Relaxed structures: P41212 Ti5Si4(001) on Fm-3m CaO(100)

1 cell of Ti5Si4(001) on 4 of CaO(100), with [010] along [011]; the film is strained by +1.5% and +1.5% in the plane and −0.6% along its normal. The learned potential PET-MAD placed the film on the substrate, for up to three pairs of terminations. DFT then relaxed up to 6 Å on each side of the interface, with the rest of the substrate held and the rest of the film rigid, and the same atoms of each slab alone.

The strained slab of P41212 Ti5Si4(001) alone (16 Si and 20 Ti atoms), relaxed in r2SCAN+rVV10:
36
Lattice="6.7783 0 0 0 6.7783 0 0 0 25.6" pbc="T T F"
Ti 4.425 1.119 7.144
Si 3.902 3.589 7.575
Ti 2.125 5.661 7.74
Si 0.122 0.638 7.897
Ti 5.329 5.516 8.441
Ti 2.013 2.147 8.555
Si 0.652 4.183 9.149
Si 3.5 0.214 9.293
Ti 5.406 2.152 9.535
Ti 3.206 4.394 10.017
Ti 1.069 6.574 10.448
Si 5.734 4.567 10.784
Si 3.034 1.84 10.979
Ti 1.051 3.244 11.502
Ti 4.444 6.584 11.604
Si 6.418 1.217 12.092
Si 2.379 5.25 12.287
Ti 4.412 3.25 12.664
Ti 6.609 5.427 13.057
Ti 2.036 0.885 13.439
Si 0.028 2.895 13.797
Si 4.044 5.646 14.006
Ti 5.472 0.821 14.516
Ti 2.037 4.206 14.568
Si 3.44 2.238 15.153
Si 0.722 6.32 15.296
Ti 5.508 4.209 15.616
Ti 0.881 2.058 16.047
Ti 3.098 6.636 16.564
Si 5.082 1.79 16.85
Si 1.148 4.639 16.919
Ti 3.081 3.197 17.559
Ti 6.5 6.66 17.622
Si 4.642 5.067 18.041
Ti 6.456 3.241 18.341
Si 1.562 1.39 18.444

The interface (32 Ca, 32 O, 16 Si and 20 Ti atoms), relaxed in r2SCAN+rVV10:
100
Lattice="6.7783 0 0 0 6.7783 0 0 0 43.2" pbc="T T F"
Ca 1.696 1.692 6.569
Ca 5.085 1.692 6.569
O -0.001 3.386 6.6
O 3.389 3.386 6.6
Ca 1.696 5.081 6.569
Ca 5.085 5.081 6.569
O -0.001 6.775 6.6
O 3.389 6.775 6.6
O 1.694 1.694 8.945
O 5.083 1.694 8.945
Ca 0.001 3.388 8.935
Ca 3.39 3.388 8.935
O 1.694 5.084 8.945
O 5.083 5.084 8.945
Ca 0.001 6.777 8.935
Ca 3.39 6.777 8.935
O 0 0 11.327
O 3.389 0 11.327
Ca 1.695 1.695 11.327
Ca 5.084 1.695 11.327
O 0 3.389 11.327
O 3.389 3.389 11.327
Ca 1.695 5.084 11.327
Ca 5.084 5.084 11.327
Ca 0 0 13.723
Ca 3.389 0 13.723
O 1.695 1.695 13.723
O 5.084 1.695 13.723
Ca 0 3.389 13.723
Ca 3.389 3.389 13.723
O 1.695 5.084 13.723
O 5.084 5.084 13.723
O 0 0 16.12
O 3.389 0 16.12
Ca 1.695 1.695 16.12
Ca 5.084 1.695 16.12
O 0 3.389 16.12
O 3.389 3.389 16.12
Ca 1.695 5.084 16.12
Ca 5.084 5.084 16.12
Ca 0 0 18.516
Ca 3.389 0 18.516
O 1.695 1.695 18.516
O 5.084 1.695 18.516
Ca 0 3.389 18.516
Ca 3.389 3.389 18.516
O 1.695 5.084 18.516
O 5.084 5.084 18.516
Ca 5.106 1.687 20.843
Ca 1.707 1.683 20.916
O 0.044 3.383 20.905
O 3.375 3.386 20.941
Ca 1.701 5.077 20.926
Ca 5.104 5.066 20.931
O 0.037 6.763 20.937
O 3.373 6.752 20.889
O 5.083 1.648 23.018
Ca 3.494 0 23.227
Ca 6.777 3.363 23.287
O 5.12 5.006 23.325
Ca 3.538 3.284 23.403
O 1.699 5.082 23.412
Ca 6.638 0.059 23.458
O 1.772 1.71 23.585
Ti 1.806 5.311 25.339
Ti 1.71 1.538 25.633
Si 6.128 2.328 25.826
Ti 4.92 4.688 25.933
Si 3.637 0.031 26.064
Si 6.734 6.478 26.595
Si 2.775 3.595 26.826
Ti 4.503 1.801 27.534
Ti 0.227 3.974 27.543
Ti 2.305 6.031 28.126
Si 0.344 1.45 28.244
Si 4.394 4.167 28.575
Ti 5.777 6.176 29.026
Ti 2.333 2.738 29.21
Si 3.702 0.713 29.76
Si 0.946 4.772 29.897
Ti 5.784 2.723 30.219
Ti 1.153 0.547 30.653
Ti 3.386 5.12 31.032
Si 5.402 0.351 31.409
Si 1.367 3.111 31.599
Ti 3.325 1.685 32.085
Ti 6.72 5.128 32.185
Si 4.758 3.71 32.714
Si 2.044 6.447 32.902
Ti 6.748 1.66 33.247
Ti 4.564 6.26 33.672
Ti 2.38 4.044 34.123
Si 4.296 2.064 34.39
Si 0.334 6.06 34.54
Ti 5.759 4.017 35.139
Ti 2.435 0.623 35.239
Si 0.902 2.522 35.761
Ti 5.668 0.773 35.977
Si 3.875 5.447 36.081
Ti 3.39 2.968 36.542

The strained slab of P41212 Ti5Si4(001) alone (16 Si and 20 Ti atoms), relaxed in r2SCAN+rVV10:
36
Lattice="6.7783 0 0 0 6.7783 0 0 0 25.6" pbc="T T F"
Si 6.531 3.123 7.077
Ti 1.629 4.962 7.231
Si 3.44 0.011 7.542
Ti 1.6 1.649 7.951
Ti 5.037 4.931 8.017
Si 0.178 6.403 8.646
Si 3.041 3.535 8.743
Ti 5.002 1.622 8.998
Ti 0.448 3.828 9.529
Ti 2.576 5.936 10.005
Si 0.595 1.294 10.283
Si 4.656 3.984 10.437
Ti 6.052 5.964 11.018
Ti 2.615 2.579 11.081
Si 4.042 0.616 11.572
Si 1.274 4.637 11.803
Ti 6.049 2.62 12.141
Ti 1.458 0.418 12.556
Ti 3.691 4.992 12.935
Si 5.707 0.222 13.312
Si 1.673 2.982 13.502
Ti 3.63 1.556 13.988
Ti 0.247 4.999 14.088
Si 5.064 3.581 14.617
Si 2.35 6.318 14.805
Ti 0.276 1.531 15.15
Ti 4.87 6.131 15.575
Ti 2.686 3.915 16.026
Si 4.601 1.935 16.293
Si 0.639 5.931 16.443
Ti 6.065 3.888 17.042
Ti 2.741 0.494 17.142
Si 1.208 2.393 17.664
Ti 5.974 0.644 17.88
Si 4.181 5.319 17.984
Ti 3.696 2.839 18.445

The interface (32 Ca, 32 O, 16 Si and 20 Ti atoms), relaxed in r2SCAN+rVV10:
100
Lattice="6.7783 0 0 0 6.7783 0 0 0 43.2" pbc="T T F"
Ca 1.696 1.692 6.609
Ca 5.085 1.692 6.609
O -0.001 3.386 6.64
O 3.389 3.386 6.64
Ca 1.696 5.081 6.609
Ca 5.085 5.081 6.609
O -0.001 6.775 6.64
O 3.389 6.775 6.64
O 1.694 1.694 8.985
O 5.083 1.694 8.985
Ca 0.001 3.388 8.975
Ca 3.39 3.388 8.975
O 1.694 5.084 8.985
O 5.083 5.084 8.985
Ca 0.001 6.777 8.975
Ca 3.39 6.777 8.975
O 0 0 11.367
O 3.389 0 11.367
Ca 1.695 1.695 11.367
Ca 5.084 1.695 11.367
O 0 3.389 11.367
O 3.389 3.389 11.367
Ca 1.695 5.084 11.367
Ca 5.084 5.084 11.367
Ca 0 0 13.763
Ca 3.389 0 13.763
O 1.695 1.695 13.763
O 5.084 1.695 13.763
Ca 0 3.389 13.763
Ca 3.389 3.389 13.763
O 1.695 5.084 13.763
O 5.084 5.084 13.763
O 0 0 16.16
O 3.389 0 16.16
Ca 1.695 1.695 16.16
Ca 5.084 1.695 16.16
O 0 3.389 16.16
O 3.389 3.389 16.16
Ca 1.695 5.084 16.16
Ca 5.084 5.084 16.16
Ca 0 0 18.556
Ca 3.389 0 18.556
O 1.695 1.695 18.556
O 5.084 1.695 18.556
Ca 0 3.389 18.556
Ca 3.389 3.389 18.556
O 1.695 5.084 18.556
O 5.084 5.084 18.556
O 0.034 0.013 20.949
O 0.009 3.359 20.923
Ca 1.67 5.09 20.924
Ca 5.097 5.104 20.876
Ca 1.709 1.678 20.974
Ca 5.083 1.663 20.958
O 3.373 3.398 20.977
O 3.366 6.772 20.968
O 5.115 5.121 23.047
Ca 6.653 3.354 23.213
O 1.78 1.694 23.348
Ca 3.469 3.579 23.419
Ca 3.511 6.694 23.363
O 5.093 1.689 23.501
Ca 6.741 6.69 23.701
O 1.515 4.907 23.765
Si 2.246 1.752 25.083
Ti 5.008 1.938 25.604
Ti 0.861 4.244 25.667
Si 4.955 4.454 26.251
Ti 2.819 6.542 26.53
Si 0.647 1.711 26.692
Ti 2.85 3.165 27.203
Ti 6.119 6.456 27.254
Si 4.249 1.164 28.01
Si 1.401 5.075 27.979
Ti 6.194 3.151 28.419
Ti 3.994 5.332 28.759
Ti 1.779 0.741 29.173
Si 6.495 5.515 29.59
Si 3.785 2.795 29.711
Ti 5.195 0.767 30.334
Ti 1.823 4.191 30.31
Si 0.394 2.171 30.872
Si 3.119 6.213 31.058
Ti 5.181 4.201 31.433
Ti 0.601 6.388 31.816
Ti 2.796 1.822 32.213
Si 0.809 3.84 32.579
Si 4.809 6.609 32.744
Ti 6.24 1.79 33.3
Ti 2.79 5.17 33.369
Si 4.205 3.195 33.925
Si 1.48 0.488 34.083
Ti 6.256 5.181 34.328
Ti 1.684 2.985 34.877
Ti 3.91 0.801 35.124
Si 5.881 2.869 35.671
Si 1.766 5.548 35.764
Ti 3.822 4.242 36.248
Ti 0.403 0.864 36.328
Si 5.366 6.073 36.621

The strained slab of P41212 Ti5Si4(001) alone (16 Si and 20 Ti atoms), relaxed in r2SCAN+rVV10:
36
Lattice="6.7783 0 0 0 6.7783 0 0 0 25.6" pbc="T T F"
Si 2.32 2.209 7.004
Ti 4.984 1.953 7.747
Ti 0.464 3.981 7.699
Si 4.805 4.42 8.374
Ti 2.816 6.709 8.433
Si 0.736 1.607 8.673
Ti 6.078 6.438 9.235
Ti 2.778 3.101 9.37
Si 1.384 5.102 9.85
Si 4.239 1.133 10.048
Ti 6.196 3.081 10.383
Ti 3.95 5.327 10.745
Ti 1.772 0.73 11.173
Si 6.484 5.488 11.552
Si 3.789 2.769 11.76
Ti 5.2 0.733 12.341
Ti 1.8 4.171 12.254
Si 0.39 2.147 12.861
Si 3.115 6.189 13.047
Ti 5.177 4.178 13.422
Ti 0.598 6.365 13.805
Ti 2.792 1.799 14.202
Si 0.805 3.816 14.568
Si 4.805 6.586 14.733
Ti 6.237 1.766 15.289
Ti 2.787 5.147 15.358
Si 4.201 3.172 15.914
Si 1.477 0.464 16.072
Ti 6.252 5.158 16.317
Ti 1.68 2.962 16.866
Ti 3.906 0.778 17.114
Si 5.877 2.845 17.66
Si 1.762 5.525 17.753
Ti 3.819 4.218 18.237
Ti 0.399 0.84 18.317
Si 5.362 6.049 18.61
